Relaxed surfaces of Ga5As3Te3 (Cm)

Miller indices refer to the conventional cell with roughly a = 7.1 Å, b = 12.3 Å, c = 7.1 Å, beta = 109.5°. A slab's termination, or an adsorbate's site, needn't be the most stable one. Unless it was free, the lattice is the bulk crystal's, which may come from another functional.

A (010) slab (12 As, 20 Ga and 12 Te atoms), relaxed in r2SCAN:
44
Lattice="8.2056 0 0 -0.0481 11.5291 0 0 0 26.571" pbc="T T F"
Te 2.29 1.515 6.976
As 6.627 0.891 7.46
Ga 4.337 0.294 7.846
Ga 1.986 7.958 8.345
As -0.007 4.377 8.912
Te 7.81 10.563 8.925
Te 4.163 4.426 9.018
Ga 6.361 2.79 9.143
Ga 1.941 2.904 9.2
As 3.7 9.966 9.251
Ga 5.831 9.044 9.787
Ga 8.163 5.633 11.001
Te 1.925 7.351 11.13
Ga 3.839 11.519 11.212
As 1.96 1.521 11.278
Ga 4.052 5.756 11.35
As 6.141 7.17 11.278
Ga 8.119 0.114 11.496
Te 5.965 1.637 11.485
Ga 2.176 3.014 13.285
Te 8.011 4.236 13.285
As 4.246 4.302 13.285
Ga 6.331 8.685 13.285
Te 3.89 9.872 13.285
As 0.183 9.999 13.285
Ga 8.119 0.114 15.075
Te 5.965 1.637 15.086
Ga 4.052 5.756 15.221
As 1.96 1.521 15.293
As 6.141 7.17 15.293
Te 1.925 7.351 15.441
Ga 3.839 11.519 15.359
Ga 8.163 5.633 15.57
Ga 5.831 9.044 16.784
As 3.7 9.966 17.32
Ga 6.361 2.79 17.428
Ga 1.941 2.904 17.371
Te 4.163 4.426 17.553
Te 7.81 10.563 17.646
As -0.007 4.377 17.659
Ga 1.986 7.958 18.226
Ga 4.337 0.294 18.725
As 6.627 0.891 19.111
Te 2.29 1.515 19.595

A (110) slab (6 As, 10 Ga and 6 Te atoms), relaxed in r2SCAN with the first 9 atoms held:
22
Lattice="7.0616 0 0 1.1611 7.0077 0 0 0 25.0451" pbc="T T F"
Ga 1.204 3.252 10.636
Te 2.24 5.644 11.157
Ga 4.737 5.06 11.765
Te 4.867 0.372 12.031
Te 1.078 2.049 13.014
Ga 3.576 1.855 13.834
As 4.724 4.026 14.016
Ga 7.104 3.785 14.739
As 1.15 5.928 14.699
Te 3.447 5.354 7.055
As 5.883 0.332 7.938
Ga 5.638 5.462 8.327
As 2.276 2.105 8.82
Ga 2.28 6.965 8.761
Ga 4.545 1.628 9.556
As 5.884 3.71 10.066
Ga 3.378 5.38 15.606
As 3.541 0.494 15.947
Ga 5.947 0.229 16.317
Ga 2.476 2.239 17.177
Te 6.954 2.488 17.219
Te 3.525 4.349 18.049

A (101) slab (15 As, 25 Ga and 15 Te atoms), relaxed in r2SCAN with the first 11 atoms held:
55
Lattice="11.5292 0 0 0 12.311 0 0 0 22.8278" pbc="T T F"
As 4.461 0 11.233
Ga 8.575 6.155 11.279
Ga 2.943 1.863 11.451
Te 4.185 4.213 11.495
As 10.08 4.158 11.509
Te 4.185 8.098 11.495
As 10.08 8.153 11.509
Ga 2.943 10.448 11.451
Te 10.195 0 11.595
Ga 8.635 2.165 11.557
Ga 8.635 10.146 11.557
Te 3.991 0 6.715
As 10.341 0 7.124
Te 10.258 4.129 7.148
Te 10.258 8.182 7.148
As 4.466 4.103 7.219
As 4.466 8.208 7.219
Ga 9.163 1.959 7.823
Ga 3.148 2.162 7.842
Ga 3.323 6.155 7.814
Ga 3.148 10.149 7.842
Ga 9.163 10.352 7.823
As 7.38 6.155 9.148
Ga 0.048 0 9.261
Ga 5.816 4.307 9.328
Ga 5.816 8.004 9.328
Te 7.075 1.915 9.381
Te 7.075 10.396 9.381
As 1.407 2.044 9.523
Ga 11.433 4.027 9.455
Ga 11.433 8.284 9.455
As 1.407 10.267 9.523
Te 1.483 6.155 9.658
Ga 5.791 0 13.27
As 1.403 6.155 13.318
As 7.205 2.011 13.531
As 7.205 10.3 13.531
Te 1.243 1.907 13.579
Ga 5.785 4.05 13.619
Ga 11.432 4.279 13.647
Ga 11.432 8.032 13.647
Ga 5.785 8.261 13.619
Te 1.243 10.404 13.579
Te 7.401 6.155 13.708
Ga 3.125 6.155 14.96
Ga 3.288 2.298 15.061
Ga 3.288 10.013 15.061
Ga 8.891 1.79 15.343
Ga 8.891 10.521 15.343
Te 4.499 0 15.703
As 4.487 4.231 15.739
As 4.487 8.08 15.739
Te 10.024 4.062 15.788
Te 10.024 8.249 15.788
As 9.643 0 16.576

A (001) slab (12 As, 20 Ga and 12 Te atoms), relaxed in r2SCAN with the first 12 atoms held:
44
Lattice="7.0895 0 0 0 12.311 0 0 0 27.6041" pbc="T T F"
Te 4.76 0 11.444
Te 1.216 6.155 11.444
Ga 1.189 1.863 13.802
Ga 4.734 4.292 13.802
Ga 4.734 8.019 13.802
Ga 1.189 10.448 13.802
As 6.914 0 14.502
As 3.37 6.155 14.502
Te 3.747 1.943 14.556
Te 0.202 4.213 14.556
Te 0.202 8.098 14.556
Te 3.747 10.368 14.556
Te 2.911 3.865 7.822
Ga 0.431 4.272 7.769
As 5.977 6.155 7.761
Ga 0.431 8.039 7.769
Te 2.911 8.446 7.822
As 1.218 0 7.852
Te 6.325 1.853 7.893
Te 6.325 10.458 7.893
Ga 2.149 0 10.279
Ga 5.9 6.155 10.274
Ga 2.527 4.022 10.437
Ga 2.527 8.289 10.437
Ga 6.074 2.144 10.576
Ga 6.074 10.167 10.576
As 1.303 2.06 11.339
As 4.833 4.15 11.281
As 4.833 8.161 11.281
As 1.303 10.251 11.339
Ga 7.019 0 16.952
Ga 3.528 6.155 17.005
Ga 3.739 2.295 17.236
Ga 0.162 3.954 17.175
Ga 0.162 8.357 17.175
Ga 3.739 10.016 17.236
Te 2.444 0 18.094
As 6.058 2.006 18.081
As 2.437 4.157 18.126
Te 5.995 6.155 18.146
As 2.437 8.154 18.126
As 6.058 10.305 18.081
Ga 1.11 2.349 19.893
Ga 1.11 9.962 19.893

A (13-3) slab (15 As, 25 Ga and 15 Te atoms), relaxed in r2SCAN with the first 11 atoms held:
55
Lattice="12.2873 0 0 4.1181 11.6057 0 0 0 22.7119" pbc="T T F"
Te 12.258 4.467 11.214
Ga 14.369 8.584 11.224
Ga 2.136 2.909 11.26
As 8.227 4.368 11.311
Ga 6.119 3.069 11.373
As 4.077 4.445 11.365
Ga 10.084 8.851 11.412
As 7.97 10.014 11.374
Te 4.256 10.122 11.383
Ga 10.175 2.794 11.498
Te 12.338 10.277 11.492
Te 12.246 3.396 6.049
Te 4.038 4.412 7.045
As 8.244 4.392 6.976
Te 4.11 10.291 7.103
As 12.355 10.365 7.12
As 8.253 10.491 7.146
Ga 1.966 3.037 7.518
Ga 10.146 3.192 7.529
Ga 6.403 9.115 7.774
Ga 10.257 9.286 7.773
Ga 14.178 8.974 7.924
Ga 8.267 5.478 9.05
Te 6.137 1.691 9.078
Ga 8.243 0.067 9.213
Ga 3.917 5.802 9.243
As 2.088 1.419 9.335
As 14.112 7.064 9.324
Te 10.39 7.195 9.289
Ga 12.251 0.193 9.369
As 10.232 1.546 9.366
Te 6.201 7.18 9.41
Ga 8.266 11.523 9.464
Te 6.089 7.333 13.144
Ga 8.254 5.85 13.285
As 14.372 7.242 13.316
As 10.261 7.281 13.314
Ga 8.174 11.477 13.316
Ga 12.172 0.154 13.529
As 10.017 1.314 13.465
Te 6.278 1.419 13.459
Ga 12.316 5.903 13.488
Te 2.084 1.647 13.617
Ga 3.981 5.623 13.594
Ga 10.369 3.214 14.835
Ga 6.142 9.223 14.93
Ga 5.759 3.491 15.004
Ga 10.127 8.994 15.016
Ga 14.432 9.019 14.961
Te 8.184 4.512 15.606
As 4.082 10.342 15.587
As 8.199 10.355 15.566
As 3.903 4.614 15.731
Te 12.326 4.568 15.707
Te 12.285 9.866 16.107

A (111) slab (9 As, 15 Ga and 9 Te atoms), relaxed in r2SCAN with the first 14 atoms held:
33
Lattice="7.1032 0 0 2.411 10.5312 0 0 0 27.3634" pbc="T T F"
Ga 6.927 3.144 11.723
Ga 4.903 8.473 11.728
As 4.632 3.782 12.105
Te 2.403 9.067 12.449
Ga 3.698 1.705 12.902
Ga 8.254 6.802 13.097
Te 1.169 1.937 13.686
As 5.925 7.346 13.682
Ga 4.74 5.17 14.095
Te 4.906 0.437 14.915
As 2.463 5.803 14.945
Ga 1.337 3.72 15.62
Ga 5.773 8.922 15.616
As 3.478 9.56 15.997
Te 4.845 10.224 7.086
As 8.236 8.717 8.129
Ga 3.503 8.415 8.25
Ga 1.971 0.779 9.407
Ga 7.343 6.962 9.446
As 6.948 1.819 9.62
Te 4.761 6.621 9.701
Ga 8.372 10.157 10.213
Te 1.422 5.214 10.944
As 3.624 0.051 11.035
Te 5.913 4.349 16.298
Ga 2.284 7.65 16.527
Ga 4.543 2.12 17.042
As 2.291 2.799 17.65
Te 7.075 7.759 17.711
Ga 1.099 0.637 17.939
As 6.017 1.38 18.885
Ga 6.907 10.124 19.012
Te 4.623 9.991 20.049

A (13-1) slab (12 As, 20 Ga and 12 Te atoms), relaxed in r2SCAN with the first 16 atoms held:
44
Lattice="8.2056 0 0 2.0153 10.614 0 0 0 27.529" pbc="T T F"
Te 2.176 3.603 11.332
As 4.154 0.003 11.443
Te 4.117 6.877 11.386
As 8.233 7.015 11.354
Te 2.054 10.542 11.564
Ga 6.142 3.471 13.713
Ga 8.287 6.995 13.816
Ga 5.946 10.548 13.944
Ga 2.145 3.588 14
Ga 4.078 7.228 14.02
Te 8.244 2.181 14.729
As 4.154 2.319 14.698
As 3.853 9.544 14.659
Te 8.318 9.521 14.675
As 2.091 5.921 14.787
Te 6.181 5.845 14.907
Te 3.998 4.246 7.311
Ga 2.134 5.912 7.816
Te 6.065 1.042 7.909
Ga 8.339 2.1 7.917
Ga 6.064 5.606 7.855
Ga 3.776 9.365 7.916
As 2.316 1.101 7.958
Te 6.182 8.217 7.959
As 1.672 8.25 7.978
As 8.264 4.568 8.125
Ga 1.984 8.185 10.448
Ga 2.16 1.062 10.456
Ga 6.131 1.274 10.573
Ga 8.015 4.602 10.686
Ga 6.239 8.306 10.721
As 5.905 3.598 11.276
Ga 4.099 8.992 17.044
Ga 4.344 2.253 17.177
Ga 1.823 6.121 17.255
Ga 7.968 2.544 17.357
Ga 8.317 9.509 17.398
Te 4.172 4.783 18.219
Te 2.068 1.178 18.257
As 6.197 1.195 18.329
As 8.157 4.834 18.346
As 2.095 8.3 18.269
Te 6.197 8.267 18.336
Ga 1.951 3.724 18.938
